Relaxed structures from a DFT study of the aqueous oxidation of the Si-Si bond of Si(SiH3)3-SiH3 (a cluster model of silicon) by H2O2; 3 further explicit waters, multistep oxidation

They can include metastable forms and fragments. Learned potentials proposed many of the starting structures.

The reactants' complex (20 H, 5 O and 5 Si atoms, singlet), relaxed in B3LYP-D4 in a continuum of water:
30
pbc="F F F"
Si 2.145 1.665 0.683
Si 0.557 0.388 1.842
Si -1.493 1.526 1.911
Si 1.299 0.073 4.046
Si 0.374 -1.721 0.829
O -2.642 -0.391 -1.089
O -3.134 -0.99 -2.307
O 0.938 -0.367 -3.085
O -0.984 -2.388 -3.14
O -0.985 1.417 -2.195
H 3.416 0.906 0.538
H 2.433 2.932 1.406
H 1.642 2.003 -0.675
H -1.382 2.691 2.829
H -2.566 0.63 2.418
H -1.882 2.025 0.569
H 0.336 -0.768 4.807
H 1.433 1.379 4.744
H 2.622 -0.606 4.056
H -0.88 -2.402 1.245
H 0.397 -1.614 -0.649
H 1.526 -2.562 1.252
H -2.048 0.333 -1.433
H -2.366 -1.557 -2.599
H 1.628 -0.518 -2.418
H 1.416 -0.16 -3.904
H -0.718 -3.059 -2.492
H -0.254 -1.727 -3.13
H -0.583 2.011 -1.542
H -0.244 0.852 -2.515

The products' complex (20 H, 5 O and 5 Si atoms, singlet), relaxed in B3LYP-D4 in a continuum of water:
30
pbc="F F F"
Si 2.583 0.479 2.76
Si 0.848 0.702 1.181
Si -1.214 0.52 2.301
Si 1.043 2.805 0.148
Si 1.316 -2.124 -0.02
O -2.336 1.152 -1.629
O 0.976 -0.5 0.015
O -1.035 -2.033 -3.132
O 0.15 0.416 -2.591
O -2.53 -1.49 -0.883
H 3.914 0.494 2.097
H 2.456 -0.784 3.534
H 2.502 1.625 3.704
H -2.349 0.934 1.435
H -1.438 -0.881 2.747
H -1.183 1.404 3.497
H 1.191 3.821 1.224
H 2.245 2.851 -0.726
H -0.156 3.142 -0.66
H 0.166 -2.895 0.506
H 1.583 -2.491 -1.427
H 2.511 -2.384 0.82
H -0.525 -1.191 -3.041
H -0.713 0.791 -2.292
H -2.26 1.715 -0.844
H -2.031 -1.818 -1.671
H -0.373 -2.737 -3.066
H 0.569 0.128 -1.759
H -2.501 0.242 -1.278
H -3.408 -1.894 -0.951

An intermediate (20 H, 5 O and 5 Si atoms, singlet), relaxed in B3LYP-D4 in a continuum of water:
30
pbc="F F F"
Si -1.155 2.56 -0.214
Si -1.823 0.322 -0.041
Si -4.034 0.313 0.742
Si -1.931 -0.539 -2.218
Si -0.535 -1.173 1.241
O 1.119 1.239 1.621
O 1.146 -0.03 0.924
O 3.441 -1.168 1.423
O 4.09 -1.021 -0.972
O 2.084 0.355 -1.504
H 0.195 2.717 -0.812
H -1.187 3.259 1.098
H -2.113 3.275 -1.107
H -4.653 -1.032 0.588
H -4.094 0.673 2.186
H -4.886 1.287 0.003
H -2.385 -1.957 -2.2
H -0.593 -0.507 -2.874
H -2.871 0.226 -3.084
H -1.702 -2.148 1.488
H 0.351 -2.146 0.531
H -0.303 -0.819 2.677
H 3.903 -1.14 0.073
H 3.267 -0.432 -1.303
H 1.475 -0.036 -2.151
H 3.294 -2.076 1.731
H 2.52 -0.753 1.32
H 4.904 -0.497 -1.08
H 0.847 0.98 2.522
H 1.631 0.267 -0.607
